Relaxed point defects in InGaAl2O6 (C2/c)

Each is one defect in a periodic cell, named by the atoms that it adds and removes. Nearby atoms may have rearranged, and its site needn't be the most stable one. Unless it was free, the lattice is the bulk crystal's, which may come from another functional.

In in place of one O atom (Al16Ga8In9O47, charge +1), relaxed in r2SCAN:
80
Lattice="-6.8474 -5.0676 5.2002 6.8474 -5.0676 -5.2002 3.8999 0 10.3921" pbc="T T T"
O 4.901 -5.872 -3.451
O 6.386 -4.2 -1.698
In 5.267 -5.954 -1.303
O 3.738 -4.386 -1.01
O 7.635 -5.689 0.048
O 3.34 -7.976 0.107
O 1.42 -4.201 0.078
O 0.874 -0.865 0.748
O 5.126 -5.911 0.84
In -1.126 -8.985 1.103
Al 0.619 -5.364 1.084
In 3.508 -4.199 1.131
In 1.458 -7.999 1.17
Ga -0.526 -1.965 1.269
Al 6.864 -5.767 1.623
O 2.168 -5.989 1.791
Al -2.019 -5.687 1.764
O -2.202 -7.408 2.25
O 2.409 -2.559 2.154
O 8.609 -5.676 2.378
O -0.298 -5.549 2.573
O 6.532 -4.51 2.815
O 4.034 -7.729 3.009
O -2.33 -4.368 2.956
O -0.418 -2.5 3.056
O 3.846 -4.387 3.364
Al 8.324 -4.297 3.51
Al -0.57 -4.178 3.674
Ga -1.835 -8.054 3.92
In 2.676 -6.194 3.859
Ga 2.511 -3.106 3.868
Al 1.228 -9.376 4.22
Al -3.486 -4.306 4.232
Al 5.464 -4.222 4.151
O 1.181 -4.366 4.259
O 1.346 -7.653 4.762
O 5.619 -2.558 4.753
O 7.698 -4.421 5.183
O -3.384 -5.693 5.282
O 5.326 -5.496 5.314
O -1.19 -4.184 5.419
O 2.647 -2.587 5.618
O -1.719 -7.638 5.681
O 2.718 -5.695 6.045
Al -1.681 -5.894 6.137
Al 7.088 -5.82 6.125
Al 2.695 -0.866 6.1
In 1.205 -4.062 6.385
Ga 1.511 -7.081 6.499
Ga -2.071 -2.659 6.485
Ga 5.833 -1.996 6.504
Al -4.344 -5.956 6.774
O 0.033 -5.907 6.846
Al 4.423 -5.805 6.828
O 4.237 -7.597 7.034
O -0.194 -2.475 7.31
O -2.571 -5.711 7.64
O 6.175 -5.635 7.616
O -4.723 -4.52 7.845
O 4.054 -4.588 8.103
O 5.816 -2.571 8.221
O 1.498 -7.6 8.258
O 1.343 -4.282 8.575
Al -2.933 -4.378 8.728
Al 5.843 -4.298 8.754
Ga 4.411 -7.785 8.952
In 0.045 -6.152 9.026
In 4.432 -1.001 9.008
Ga 0.003 -3.034 9.071
O 3.204 -9.36 9.305
Al 2.941 -4.163 9.35
O -1.24 -4.396 9.457
O 3.058 -2.5 9.916
O -3.859 -4.623 10.175
O 2.87 -5.316 10.671
O 0.188 -2.474 10.775
O 0.253 -5.711 11.254
In -1.236 -4.006 11.625
O -2.463 -5.866 12.012
O -1.112 -4.301 13.771
